Relaxed point defects in MgSnF4 (C2)

Each is one defect in a periodic cell, named by the atoms that it adds and removes. Nearby atoms may have rearranged, and its site needn't be the most stable one. Unless it was free, the lattice is the bulk crystal's, which may come from another functional.

One F vacancy (F39Mg10Sn10, charge +1), loosely relaxed in r2SCAN+rVV10:
59
Lattice="-8.1544 -2.7149 4.5852 3.3334 -2.7149 9.2746 -6.5474 8.1447 -0.0347" pbc="T T T"
F -7.535 6.744 0.915
F -1.273 1.17 1.026
F -5.346 2.883 1.468
F -5.301 5.67 2.192
Mg -7.337 5.263 2.305
F -2.936 3.027 2.467
F -9.307 5.76 2.456
F -2.826 0.238 3.175
Sn -5.144 2.088 3.383
F -6.959 -1.453 3.644
F -7.206 1.313 3.569
F -7.055 6.796 3.62
F -6.968 3.895 3.67
Mg -8.14 -2.667 4.587
Mg -1.536 0.029 4.634
Mg -8.209 2.654 4.602
F -2.589 -1.421 5.495
F -9.255 1.219 5.527
F -2.577 3.938 5.453
F -9.278 3.906 5.576
F -2.858 1.109 5.684
Sn -4.59 -0.608 5.815
Sn -11.408 2.042 5.781
Sn -4.573 4.917 5.779
F -6.913 -2.503 6.117
F -0.309 0.124 6.14
F -6.875 2.42 6.073
F -6.95 5.625 6.817
Mg -2.444 2.566 6.947
Mg -8.952 5.281 6.869
F -4.374 -2.445 6.974
Mg -9.213 -0.172 6.951
F -4.431 3.089 6.992
F -10.943 2.872 7.673
F -4.484 5.652 7.743
F -4.675 0.173 7.761
Sn -6.544 -3.37 7.967
Sn -0.049 -0.744 8.03
F -8.509 1.28 8.132
Sn -6.53 2.452 8.104
F -2.218 -1.354 8.223
F -8.442 3.876 8.189
F -8.556 -1.407 8.264
F -2.155 1.293 8.337
Mg -9.662 2.627 9.14
Mg -3.29 0.025 9.229
F -4.249 -1.452 10.134
F -10.879 3.8 10.194
F -4.477 1.207 10.252
Sn -6.38 -0.719 10.463
Sn 0.257 -3.326 10.576
F -8.383 2.736 10.615
F -8.601 0.181 11.43
Mg -3.996 -2.895 11.522
F -2.01 -2.456 11.468
F -6.014 -2.532 11.604
F -6.161 0.113 12.387
Sn -8.191 1.971 12.566
F -10.356 1.38 12.813

One F vacancy (F39Mg10Sn10, charge -1), loosely relaxed in r2SCAN+rVV10:
59
Lattice="-8.1544 -2.7149 4.5852 3.3334 -2.7149 9.2746 -6.5474 8.1447 -0.0347" pbc="T T T"
F -5.089 2.854 1.515
F -5.401 5.674 2.138
F -9.418 5.558 2.246
Mg -7.42 5.323 2.254
F -2.818 2.937 2.501
F -3.034 0.279 3.211
Sn -4.682 1.693 3.375
F -0.646 -1.324 3.611
F -7.156 1.289 3.711
F -7.097 4.088 3.678
Mg -1.651 0.065 4.607
Mg -8.126 2.757 4.617
F -9.133 -1.277 5.439
F -9.315 4.037 5.51
F -2.714 -1.291 5.61
F -2.641 1.384 5.589
F -9.161 1.399 5.656
F -2.658 4.092 5.651
Sn -11.473 1.934 5.809
Sn -4.913 4.518 5.814
Sn -4.917 -0.652 5.953
F -6.884 -2.576 6.11
F -0.294 0.063 6.109
F -6.797 2.933 6.121
F -6.989 5.616 6.757
Mg -9.07 -0.119 6.934
Mg -9.016 5.348 6.875
Mg -2.337 2.608 7.012
F -4.472 -2.45 7.076
F -4.378 2.863 7.099
F -4.147 0.114 7.723
F -11.178 2.807 7.722
F -4.565 5.488 7.712
Sn -6.437 1.686 7.894
Sn -6.63 -3.454 8.01
Sn 0.058 -0.817 8.028
F -8.573 -1.44 8.227
F -2.094 -1.381 8.325
F -8.738 1.332 8.269
F -8.76 4.052 8.268
F -1.914 1.317 8.399
Mg -9.845 2.747 9.186
Mg 3.308 -2.685 9.265
Mg -3.067 0.03 9.328
Sn -6.561 4.132 9.762
F -4.268 4.032 10.11
F -4.386 -4.098 10.154
F -4.234 -1.311 10.235
F -4.308 1.269 10.156
Sn -6.37 -0.692 10.497
F -8.486 2.895 10.637
F -2.073 -2.504 11.375
F -8.512 0.341 11.447
Mg -4.01 -2.831 11.567
F -6.01 -2.484 11.631
F -6.103 0.09 12.395
Sn -8.172 2.165 12.603
F -3.625 -4.245 12.848
F -10.296 1.345 12.942

One F vacancy (F39Mg10Sn10, charge -2, atomic moments summing to 0.6 μB), loosely relaxed in r2SCAN+rVV10:
59
Lattice="-8.1544 -2.7149 4.5852 3.3334 -2.7149 9.2746 -6.5474 8.1447 -0.0347" pbc="T T T"
F -5.094 2.891 1.524
F -5.364 5.651 2.116
Mg -7.367 5.381 2.215
F -9.364 5.592 2.256
F -2.836 2.917 2.492
F -3.069 0.238 3.225
Sn -4.685 1.67 3.395
F -7.005 -1.428 3.617
F -0.609 -1.286 3.604
F -7.152 4.122 3.633
F -7.153 1.347 3.67
Mg -8.123 -2.668 4.573
Mg -1.684 0.043 4.633
Mg -8.158 2.766 4.576
F -9.106 -1.278 5.468
F -9.298 4.066 5.495
F -2.761 -1.321 5.596
F -9.16 1.404 5.63
F -2.66 1.383 5.601
F -2.661 4.106 5.644
Sn -11.58 1.918 5.812
Sn -5.073 4.412 5.826
Sn -5.057 -0.683 6.012
F -6.734 2.92 6.001
F -0.336 -0.061 6.129
F -6.873 -2.561 6.208
F -6.981 5.545 6.778
Mg -9.082 -0.08 6.93
Mg -9.017 5.368 6.892
Mg -2.363 2.646 7.005
F -4.481 -2.471 7.138
F -4.357 2.883 7.145
F -4.133 0.106 7.707
F -11.148 2.783 7.712
F -4.601 5.504 7.735
Sn 0.198 -0.854 8.037
Sn -6.542 -3.467 8.147
Sn -6.419 1.541 8.171
F -8.684 -1.369 8.285
F -2.083 -1.388 8.332
F -8.738 1.347 8.278
F -8.755 4.051 8.279
F -1.894 1.344 8.386
Mg -9.848 2.749 9.215
Mg -3.039 0.036 9.299
Sn -6.57 4.153 9.711
F -4.335 -4.015 10.11
F -4.172 1.397 10.062
F -4.257 4.091 10.104
F -4.283 -1.232 10.234
Sn -6.487 -0.759 10.283
F -8.442 2.872 10.651
F -2.099 -2.457 11.339
F -8.533 0.269 11.333
Mg -4.044 -2.786 11.567
F -6.02 -2.579 11.738
F -6.175 0.126 12.293
Sn -7.932 1.975 12.551
F -10.234 1.37 12.942

One F vacancy (F39Mg10Sn10, atomic moments summing to 0.5 μB), loosely relaxed in r2SCAN+rVV10:
59
Lattice="-8.1544 -2.7149 4.5852 3.3334 -2.7149 9.2746 -6.5474 8.1447 -0.0347" pbc="T T T"
F -1.062 1.396 0.886
F -7.592 6.817 0.939
F -5.201 2.852 1.496
F -5.348 5.678 2.112
Mg -7.359 5.298 2.271
F -2.874 2.968 2.45
F -9.356 5.633 2.37
F -2.991 0.128 3.092
Sn -4.899 1.835 3.351
F -6.998 3.992 3.629
F -7.105 6.79 3.615
F -7.121 1.289 3.673
Mg -8.161 -2.66 4.594
Mg -1.614 0.048 4.562
Mg -8.124 2.748 4.597
F -9.271 4.016 5.492
F -2.647 -1.352 5.565
F -2.785 1.235 5.584
F -9.164 1.375 5.612
F -2.64 4.027 5.588
Sn -11.412 1.989 5.788
Sn -4.841 4.626 5.846
Sn -4.694 -0.696 5.86
F -6.865 -2.541 6.112
F -0.325 0.122 6.102
F -6.796 2.904 6.111
F -6.953 5.653 6.767
Mg -9.127 -0.109 6.932
Mg -8.946 5.275 6.892
F -4.397 -2.512 6.976
Mg -2.389 2.56 6.953
F -4.389 2.914 7.107
F -11.105 2.837 7.689
F -4.543 5.535 7.74
F -4.385 0.024 7.763
Sn -6.54 -3.46 7.974
Sn 0.001 -0.741 8.005
Sn -6.454 2.017 8.045
F -8.616 -1.406 8.227
F -8.71 1.332 8.237
F -2.147 -1.382 8.282
F -2.013 1.271 8.334
F -8.667 4.003 8.285
Mg -9.787 2.726 9.193
Mg -3.159 0.02 9.283
F -4.363 1.304 10.13
F -10.947 3.967 10.131
F -4.249 -1.341 10.243
Sn -6.468 4.53 10.286
Sn -6.398 -0.732 10.467
F -8.464 2.854 10.698
F -2.077 -2.516 11.365
F -8.559 0.259 11.437
Mg -4.042 -2.881 11.547
F -6.034 -2.515 11.642
F -6.096 0.091 12.363
Sn -8.233 2.039 12.618
F -3.612 -4.232 12.867
F -10.34 1.333 12.905

One F vacancy (F39Mg10Sn10, charge -3), loosely relaxed in r2SCAN+rVV10:
59
Lattice="-8.1544 -2.7149 4.5852 3.3334 -2.7149 9.2746 -6.5474 8.1447 -0.0347" pbc="T T T"
Sn -3.71 4.461 1.162
F -5.038 2.818 1.282
F -5.414 5.174 2.293
Mg -7.403 5.367 2.259
F -9.395 5.613 2.258
F -5.331 0.187 2.411
F -2.882 3.09 2.574
F -2.978 0.351 3.314
F -0.569 -1.206 3.442
F -7.159 1.417 3.709
F -7.047 -1.341 3.774
F -7.245 4.158 3.773
Sn -4.71 1.217 4.172
Mg -8.127 -2.72 4.616
Mg -1.533 0.015 4.644
Mg -8.289 2.722 4.618
Sn -5.016 4.195 4.883
F -2.622 4.04 5.348
F -2.535 -1.4 5.448
F -9.361 4.009 5.535
F -9.062 1.231 5.585
F -2.658 1.314 5.633
F -13.176 4.727 5.81
F -8.86 -1.462 5.854
F -6.877 3.053 6.023
F -0.126 0.142 6.125
Sn -5.749 -0.51 6.334
F -6.92 5.664 6.748
Mg -8.933 5.425 6.797
Mg -2.434 2.73 6.872
F -4.436 2.985 6.911
Mg -9.174 -0.032 7.062
F -4.274 -2.639 7.27
F -4.275 0.08 7.728
F -11.222 2.963 7.706
Sn -6.329 2.01 7.808
Sn -6.179 -3.349 7.931
F 1.878 -2.42 8.049
Sn 0.257 -0.929 8.044
F -2.055 -1.275 8.232
F -8.632 1.511 8.178
F -8.633 4.141 8.274
F -2.195 1.592 8.431
F -8.702 -1.165 8.52
Mg -9.804 2.825 9.115
Mg -3.128 0.04 9.253
Sn -6.56 4.236 9.826
F -4.25 3.938 10.005
F -4.198 -4.023 10.201
F -4.209 -1.334 10.214
F -4.351 1.247 10.218
Sn -6.49 -0.798 10.441
F -8.419 2.859 10.609
F -8.553 0.281 11.382
Mg -3.942 -2.748 11.619
F -5.94 -2.482 11.68
F -6.21 0.103 12.357
F -10.338 1.574 12.593
Sn -8.098 2.066 12.608

One interstitial H atom (F40HMg10Sn10, charge +1), loosely relaxed in r2SCAN+rVV10:
61
Lattice="-8.1544 -2.7149 4.5852 3.3334 -2.7149 9.2746 -6.5474 8.1447 -0.0347" pbc="T T T"
F -1.164 1.362 0.846
F -7.611 6.817 0.974
F -5.21 2.896 1.468
F -5.287 5.639 2.16
Mg -7.33 5.319 2.306
F -2.847 2.969 2.384
F -9.36 5.634 2.415
F -2.903 0.084 3.134
Sn -5.014 2.004 3.396
F -6.907 3.936 3.605
F -7.021 -1.468 3.674
F -7.133 1.342 3.677
F -7.067 6.718 3.703
Mg -1.58 -0.029 4.609
Mg -8.162 2.807 4.575
F -9.249 4.126 5.434
F -2.656 1.322 5.5
F -9.256 1.474 5.522
F -2.678 -1.309 5.682
Sn -11.534 1.905 5.698
F -2.687 4.121 5.655
Sn -4.785 -0.738 5.86
Sn -4.935 4.548 5.873
F -0.255 0.136 6.066
F -6.827 2.925 6.106
F -7.164 -2.487 6.439
F -7.023 0.311 6.739
Mg -9.038 0.005 6.77
F -6.966 5.659 6.765
Mg -2.389 2.589 6.933
Mg -8.957 5.273 6.922
F -4.491 -2.589 7.051
F -4.419 2.87 7.056
H -7.901 -2.055 7.174
F -11.114 2.846 7.71
F -4.571 5.502 7.712
F -4.535 0.065 7.763
F -8.573 -1.531 7.977
Sn -0.016 -0.725 7.979
Sn -6.638 1.984 8.024
F -8.59 3.883 8.213
F -2.184 -1.405 8.32
F -8.783 1.275 8.292
F -2.043 1.255 8.287
Sn -12.726 4.353 8.253
Mg 3.274 -2.691 9.248
Mg -3.205 0.045 9.245
Mg -9.752 2.71 9.244
F -4.302 -4.049 10.078
F -4.359 1.297 10.185
F -4.224 -1.328 10.256
Sn 0.092 -3.488 10.519
Sn -6.346 -0.716 10.451
F -8.453 2.866 10.743
F -8.553 0.26 11.419
F -2.028 -2.46 11.478
Mg -4.01 -2.856 11.589
F -6.005 -2.485 11.646
F -6.11 0.166 12.325
Sn -8.138 1.967 12.639
F -10.331 1.324 12.949

One interstitial H atom (F40HMg10Sn10, charge -1), loosely relaxed in r2SCAN+rVV10:
61
Lattice="-8.1544 -2.7149 4.5852 3.3334 -2.7149 9.2746 -6.5474 8.1447 -0.0347" pbc="T T T"
F -1.097 1.385 0.914
F -7.63 6.846 0.956
F -5.288 2.787 1.414
F -5.433 5.645 2.145
F -2.883 3.075 2.267
Mg -7.399 5.342 2.294
F -9.377 5.665 2.494
F -2.931 0.204 3.075
Sn -4.869 2.026 3.307
F -7.063 1.396 3.634
F -6.978 -1.394 3.712
F -0.566 -1.308 3.679
F -7.014 4.041 3.657
Mg -8.155 -2.645 4.625
Mg -8.121 2.779 4.573
Mg -1.596 0.051 4.67
F -2.684 -1.36 5.545
F -9.215 1.427 5.521
F -9.245 4.03 5.523
F -2.777 1.267 5.608
Sn -11.315 2.171 5.583
F -2.676 4.069 5.587
Sn -4.871 -0.784 5.835
Sn -4.948 4.686 5.831
F -6.776 -2.603 6.113
F -6.814 2.784 6.083
F -0.257 0.079 6.255
F -6.964 5.467 6.627
F -7.037 0.208 6.781
Mg -9.045 -0.06 6.914
Mg -2.484 2.623 6.941
Mg -8.929 5.338 6.891
F -4.488 2.933 7.036
F -4.395 -2.487 7.058
F -4.456 5.486 7.706
F -4.675 0.11 7.76
F -11.227 2.935 7.821
Sn -6.412 -3.614 8.004
Sn -6.537 1.905 7.994
F -2.2 -1.239 8.206
F -8.784 1.452 8.2
Sn 0.075 -0.893 8.254
F -8.704 4.104 8.343
F -8.747 -1.289 8.361
F -2.333 1.453 8.41
H 0.087 0.882 8.814
Mg -9.828 2.792 9.227
Mg -3.329 0.064 9.258
F -4.327 -1.366 10.237
F -4.462 1.314 10.218
F -4.367 -4.109 10.252
Sn 0.022 -3.522 10.5
Sn -6.61 -0.918 10.564
F -8.47 2.798 10.724
F -2.011 -2.487 11.44
F -8.617 0.213 11.467
Mg -4.013 -2.814 11.604
F -6.012 -2.55 11.833
F -6.194 0.089 12.41
Sn -8.203 1.976 12.667
F -10.341 1.417 12.87

One interstitial H atom (F40HMg10Sn10, atomic moments summing to 0.6 μB), loosely relaxed in r2SCAN+rVV10:
61
Lattice="-8.1544 -2.7149 4.5852 3.3334 -2.7149 9.2746 -6.5474 8.1447 -0.0347" pbc="T T T"
F -1.215 1.401 0.783
F -7.633 6.846 0.975
F -5.193 2.9 1.531
Mg -7.304 5.354 2.314
F -5.292 5.647 2.283
F -2.851 2.98 2.45
F -9.344 5.616 2.417
F -2.921 0.075 3.111
Sn -4.92 1.938 3.452
F -7.11 1.36 3.677
F -7.004 3.99 3.652
F -7.098 6.743 3.732
Mg -1.595 0.019 4.595
Mg -8.202 2.782 4.567
F -2.58 1.439 5.434
F -9.279 4.131 5.412
F -9.305 1.455 5.499
F -2.68 -1.247 5.688
F -2.701 4.193 5.694
Sn -4.967 4.473 5.729
Sn -4.869 -0.86 5.902
Sn -11.606 1.986 5.85
F -0.224 0.135 6.039
F -6.953 2.81 6.146
F -7.188 -2.457 6.31
F -6.985 5.65 6.688
Mg -9.043 0.006 6.764
F -7 0.251 6.768
Mg -8.96 5.283 6.908
F -4.414 -2.582 7.048
Mg -2.414 2.616 6.95
H -7.87 -2.087 7.052
F -4.409 2.762 7.15
F -4.605 5.472 7.629
F -4.527 0.044 7.778
F -11.098 2.846 7.771
F -8.586 -1.54 7.93
Sn 0.051 -0.793 7.959
Sn -6.545 1.948 8.011
F -8.574 3.929 8.231
F -2.147 -1.401 8.333
F -8.766 1.289 8.281
F -2.011 1.263 8.278
Sn -6.289 -3.856 8.674
Mg 3.233 -2.678 9.201
Mg -9.721 2.728 9.239
Mg -3.157 0.063 9.253
F -4.212 -3.962 10.05
F -4.256 1.378 10.151
F -4.221 -1.259 10.278
Sn -6.368 -0.759 10.358
Sn 0.049 -3.529 10.503
F -8.415 2.868 10.747
F -2.015 -2.483 11.44
F -8.581 0.259 11.377
Mg -3.981 -2.809 11.584
F -5.983 -2.508 11.594
F -6.152 0.124 12.287
Sn -8.081 1.897 12.63
F -3.743 -4.155 12.918
F -10.323 1.334 12.967

One interstitial Be atom (BeF40Mg10Sn10, charge +2), loosely relaxed in r2SCAN+rVV10:
61
Lattice="-8.1544 -2.7149 4.5852 3.3334 -2.7149 9.2746 -6.5474 8.1447 -0.0347" pbc="T T T"
F -1.162 1.299 0.906
F -5.387 2.832 1.902
F -5.357 5.674 2.143
Be -6.933 2.797 2.227
Mg -7.368 5.505 2.231
F -5.241 0.129 2.286
F -9.363 5.653 2.362
F -2.858 2.793 2.563
F -2.891 0.126 3.145
F -7.201 1.594 3.414
F -7.219 3.921 3.405
F -7.07 -1.305 3.734
F -7.083 6.761 3.697
Sn -4.381 1.649 3.766
Mg -8.144 -2.669 4.581
Mg -8.332 2.733 4.621
Mg -1.544 -0.018 4.687
F -2.667 1.427 5.415
F -9.338 4.113 5.453
F -9.327 1.358 5.607
F -2.69 4.174 5.578
F -2.676 -1.27 5.683
Sn -5.041 -0.945 5.814
Sn -11.549 1.826 5.845
Sn -4.897 4.645 5.761
F -6.9 2.87 6
F -6.771 -2.556 6.144
F -0.219 0.226 6.205
F -7.006 0.244 6.669
F -6.886 5.671 6.722
Mg -8.965 -0.178 6.907
Mg -2.445 2.678 6.914
Mg -8.906 5.332 6.888
F -4.452 2.957 6.98
F -4.403 -2.547 7.14
F -4.527 5.612 7.65
F -4.646 0.068 7.655
F -11.13 2.829 7.677
Sn -6.634 1.992 7.906
Sn -6.361 -3.554 8.061
Sn 0.293 -0.897 8.107
F -8.748 1.319 8.25
F -8.506 3.914 8.173
F -2.068 -1.425 8.342
F -2.128 1.349 8.26
F -8.573 -1.412 8.36
Mg -3.223 -0.02 8.945
Mg -9.745 2.775 9.175
F -4.228 -3.976 10.043
F -4.293 4.084 10.103
F -4.108 1.182 10.322
Sn -0.109 -3.549 10.415
F -4.052 -1.155 10.351
Sn -6.839 -0.89 10.374
F -8.373 2.886 10.684
F -8.607 0.235 11.244
Mg -3.967 -2.821 11.543
F -6.007 -2.552 11.621
F -6.358 0.076 12.354
Sn -8.026 1.899 12.601
F -10.282 1.412 12.838

One interstitial Be atom (BeF40Mg10Sn10), loosely relaxed in r2SCAN+rVV10:
61
Lattice="-8.1544 -2.7149 4.5852 3.3334 -2.7149 9.2746 -6.5474 8.1447 -0.0347" pbc="T T T"
F -1.112 1.291 1.036
F -5.188 2.698 1.411
F -5.479 5.444 1.56
F -2.788 2.96 2.42
Mg -7.369 5.401 2.438
F -9.322 5.603 2.377
F -3.138 0.13 3.093
F -9.459 2.981 3.206
Sn -4.798 1.882 3.338
Sn -10.995 4.424 3.355
F -0.592 -1.222 3.615
F -7.069 1.386 3.588
F -6.981 4.089 3.733
Mg -8.145 -2.575 4.619
Mg -1.747 -0.005 4.619
Mg -8.045 2.74 4.626
F -2.738 -1.47 5.489
F -9.095 1.316 5.546
F -2.826 1.269 5.575
F -9.221 3.946 5.632
Sn -11.192 1.963 5.738
Sn -5.102 -0.942 5.872
Sn -5.091 4.458 5.893
F -6.742 -2.515 6.128
F -0.371 0.099 6.127
F -6.701 2.78 6.118
F -6.945 5.633 6.738
Mg -2.36 2.661 6.766
F -6.982 0.115 6.907
Mg -8.949 5.372 6.922
Mg -8.969 -0.103 6.964
F -4.408 -2.547 7.199
F -4.303 2.913 7.191
F -10.837 2.801 7.59
F -4.631 0.059 7.813
F -4.616 5.616 7.765
Sn 0.266 -0.76 7.966
F -2.134 -1.217 8.166
Sn -6.269 -3.611 8.333
F -8.672 1.455 8.253
Sn -6.454 1.727 8.342
F -8.827 -1.245 8.484
F -2.324 1.59 8.464
F -2.292 3.936 8.494
F -8.61 4.21 8.455
Mg -3.21 -0.04 9.232
Mg -9.741 2.808 9.234
Be -2.931 2.785 9.467
Sn -6.633 -1.03 9.684
F -4.374 -3.966 10.009
F -4.1 1.561 10.037
F -4.078 3.927 10.04
F -4.339 -1.252 10.203
F -10.756 1.459 10.184
Sn -0.321 -3.542 10.358
F -8.298 2.912 10.683
F -2.102 -2.564 11.292
F -8.58 0.208 11.422
Mg -4.138 -2.746 11.517
F -6.115 -2.518 11.602
F -3.789 -4.068 12.866

One interstitial Be atom (BeF40Mg10Sn10, charge +1, atomic moments summing to 0.6 μB), loosely relaxed in r2SCAN+rVV10:
61
Lattice="-8.1544 -2.7149 4.5852 3.3334 -2.7149 9.2746 -6.5474 8.1447 -0.0347" pbc="T T T"
F -1.132 1.268 1.033
F -5.19 2.696 1.397
F -5.479 5.463 1.613
F -2.787 2.954 2.439
F -9.327 5.618 2.44
Mg -7.387 5.371 2.47
F -3.107 0.116 3.108
F -9.489 2.98 3.159
Sn -4.839 1.898 3.317
Sn -11.043 4.457 3.364
F -0.537 -1.25 3.633
F -7.077 1.378 3.577
F -6.971 4.053 3.748
Mg -8.143 -2.579 4.627
Mg -1.71 -0.011 4.611
Mg -8.087 2.723 4.595
F -2.712 -1.464 5.495
F -9.109 1.301 5.536
F -2.815 1.234 5.591
F -9.26 3.935 5.605
Sn -4.99 -0.86 5.847
Sn -11.194 1.948 5.751
Sn -4.947 4.605 5.835
F -0.323 0.135 6.149
F -6.759 2.789 6.125
F -6.747 -2.525 6.16
F -6.925 5.632 6.734
F -6.973 0.149 6.84
Mg -2.39 2.64 6.784
Mg -8.929 5.343 6.904
Mg -8.963 -0.127 6.958
F -4.367 2.948 7.104
F -4.387 -2.508 7.182
F -10.949 2.818 7.625
F -4.569 5.613 7.733
F -4.606 0.114 7.769
Sn 0.206 -0.823 8.021
Sn -6.455 1.866 8.051
Sn -6.277 -3.441 8.168
F -2.122 -1.223 8.157
F -8.676 1.443 8.224
F -8.592 4.158 8.404
F -8.784 -1.282 8.468
F -2.355 1.581 8.478
F -2.326 3.918 8.502
Mg -3.239 -0.06 9.234
Mg -9.732 2.797 9.218
Be -2.939 2.766 9.505
F -4.379 -4.028 10.048
Sn -6.702 -1.051 10.022
F -4.093 1.541 10.081
F -4.075 3.912 10.061
F -4.351 -1.302 10.188
F -10.776 1.449 10.189
Sn -0.284 -3.555 10.442
F -8.31 2.897 10.701
F -2.081 -2.572 11.307
F -8.61 0.205 11.424
Mg -4.104 -2.788 11.522
F -6.098 -2.507 11.631
F -3.756 -4.089 12.891

One interstitial B atom (BF40Mg10Sn10, charge +3), loosely relaxed in r2SCAN+rVV10:
61
Lattice="-8.1544 -2.7149 4.5852 3.3334 -2.7149 9.2746 -6.5474 8.1447 -0.0347" pbc="T T T"
F -1.082 1.219 1.025
F -7.38 6.668 1.008
F -5.103 2.584 1.362
B -6.364 6.765 2.007
F -5.757 5.526 2.139
F -2.759 3.14 2.471
Mg -8.08 4.567 2.483
F -9.499 5.833 2.455
F -2.973 0.344 3.035
F -9.315 3.089 3.027
F -0.447 -1.071 3.28
Sn -4.621 2.004 3.287
F -7.015 1.513 3.496
Sn -11.73 4.882 3.454
F -6.959 -1.444 3.647
F -7.177 4.226 4.069
Mg -1.579 0.092 4.518
Mg -8.08 2.627 4.686
F -2.526 -1.468 5.354
F -9.223 1.211 5.356
F -2.585 3.95 5.524
Sn -4.537 -0.523 5.724
F -2.867 1.088 5.657
F -9.388 3.736 5.716
Sn -11.163 2.189 5.778
Sn -5.053 4.516 5.752
F -0.242 0.205 6.077
F -7.092 -3.094 6.205
F -6.779 2.83 6.18
F -6.907 0.18 6.746
F -6.92 5.609 6.672
Mg -8.86 5.263 6.821
Mg -8.917 -0.094 6.881
Mg -2.465 2.564 6.94
F -4.284 -2.446 7.009
F -4.438 2.894 7.091
F -4.639 5.606 7.629
F -4.487 0.159 7.702
F -11.154 3.072 7.808
F -2.085 -1.277 8.042
Sn 0.066 -0.774 8.01
F -8.67 1.54 8.037
Sn -6.383 1.8 8.027
F -2.037 1.34 8.344
F -8.731 -1.125 8.493
F -8.767 4.209 8.464
Sn -5.436 -3.098 8.693
Mg 3.178 -2.582 9.081
Mg -3.115 -0.02 9.181
Mg -9.741 2.647 9.205
F -4.118 -1.689 9.817
F -4.385 1.045 10.148
F -10.893 3.98 10.204
Sn -0.336 -3.489 10.409
Sn -6.895 -0.699 10.473
F -8.461 2.869 10.721
F -1.989 -2.652 11.458
F -8.566 0.233 11.516
Mg -3.991 -2.731 11.615
F -5.973 -2.362 11.615
F -10.431 1.417 12.818

One interstitial B atom (BF40Mg10Sn10, charge +1), loosely relaxed in r2SCAN+rVV10:
61
Lattice="-8.1544 -2.7149 4.5852 3.3334 -2.7149 9.2746 -6.5474 8.1447 -0.0347" pbc="T T T"
F -1.075 1.462 0.828
F -5.213 2.829 1.443
F -7.01 7.07 1.439
F -5.791 5.31 2.142
F -9.465 5.626 2.225
F -2.821 2.903 2.432
Mg -7.913 4.544 2.536
B -6.223 6.578 2.539
F -9.069 3.003 2.998
F -2.997 0.002 3.088
Sn -4.982 2.015 3.407
F -0.444 1.081 3.501
F -7.272 6.322 3.558
F -7.09 1.121 3.744
F -6.723 3.626 3.728
Mg -8.097 -2.507 4.574
Mg -1.679 0.047 4.569
Mg -8.07 2.574 4.703
F -9.078 4.086 5.358
F -2.681 1.395 5.483
F -2.619 -1.318 5.577
F -9.269 1.409 5.634
Sn -4.785 -0.621 5.74
Sn -11.413 1.902 5.809
F -6.626 -2.097 5.94
Sn -4.817 4.673 5.909
F -0.265 0.088 5.959
F -6.818 2.816 6.198
Mg -8.912 5.295 6.832
F -6.929 5.692 6.782
F -4.378 -2.549 6.904
Mg -8.978 -0.112 6.918
F -6.987 0.28 6.875
Mg -2.402 2.616 6.957
F -4.389 2.914 7.096
F -4.518 0.061 7.716
F -11.18 2.788 7.676
F -4.502 5.534 7.794
Sn -0.062 -0.635 7.955
Sn -6.371 -2.787 8.053
Sn -6.569 1.972 8.112
F -1.975 1.195 8.193
F -8.649 3.987 8.22
F -2.179 -1.403 8.276
F -8.78 1.325 8.319
F -2.214 4.043 8.459
Mg -3.174 0.048 9.188
Mg -9.852 2.786 9.15
F -4.466 -4.024 10.009
F -4.351 1.351 10.01
F -4.226 -1.23 10.278
Sn -6.399 -0.726 10.302
F -10.772 1.48 10.315
Sn -0.228 -3.47 10.43
F -8.482 3.034 10.649
F -2.039 -2.498 11.3
Mg -4.068 -2.829 11.468
F -8.591 0.359 11.504
F -6.042 -2.393 11.629
F -3.571 -4.285 12.649
Sn -8.333 2.119 12.63

One interstitial B atom (BF40Mg10Sn10, charge +2, atomic moments summing to 0.6 μB), loosely relaxed in r2SCAN+rVV10:
61
Lattice="-8.1544 -2.7149 4.5852 3.3334 -2.7149 9.2746 -6.5474 8.1447 -0.0347" pbc="T T T"
F -0.987 1.282 1.005
F -7.395 6.745 0.953
B -6.406 6.765 1.972
F -5.869 5.493 2.101
F -9.568 5.799 2.371
F -2.725 3.166 2.45
Mg -8.123 4.583 2.524
F -2.909 0.434 3.097
F -9.312 3.081 3.103
F -0.484 -1.061 3.246
Sn -4.49 1.912 3.222
Sn -11.642 4.971 3.382
F -6.989 1.506 3.482
F -6.893 -1.402 3.638
F -7.218 4.267 4.131
Mg -1.565 0.101 4.544
Mg -8.031 2.608 4.705
F -2.544 -1.477 5.318
F -9.202 1.226 5.365
F -2.638 3.888 5.488
Sn -4.557 -0.461 5.734
F -2.835 1.085 5.739
Sn -11.151 2.208 5.723
F -9.369 3.728 5.76
Sn -5.147 4.484 5.816
F -0.208 0.075 6.045
F -6.756 2.778 6.234
F -13.615 5.01 6.182
F -6.9 0.154 6.742
Mg -8.899 5.324 6.787
F -6.952 5.493 6.784
Mg -8.888 -0.075 6.901
F -4.311 -2.425 7.001
Mg -2.476 2.609 6.988
F -4.451 2.911 7.198
F -4.47 0.158 7.724
F -4.644 5.634 7.661
F -11.2 3.086 7.784
F -2.097 -1.205 7.988
F -8.676 1.581 8.034
Sn 0.079 -0.817 8.22
Sn -6.374 1.746 8.182
F -2.093 1.429 8.43
F -8.718 -1.091 8.535
F -8.854 4.28 8.494
Sn -5.452 -3.071 8.703
Mg -3.111 0.002 9.202
Mg -9.842 2.602 9.184
F -4.073 -1.699 9.791
Sn -6.992 4.579 9.868
F -4.376 1.032 10.208
F -10.917 3.968 10.187
Sn -6.948 -0.797 10.562
F -1.689 -0.166 10.572
F -8.565 2.807 10.659
F -1.917 -2.714 11.336
F -8.584 0.249 11.533
Mg -3.915 -2.725 11.579
F -5.872 -2.438 11.63
F -10.392 1.487 12.791
Mg -4.924 -5.255 13.645
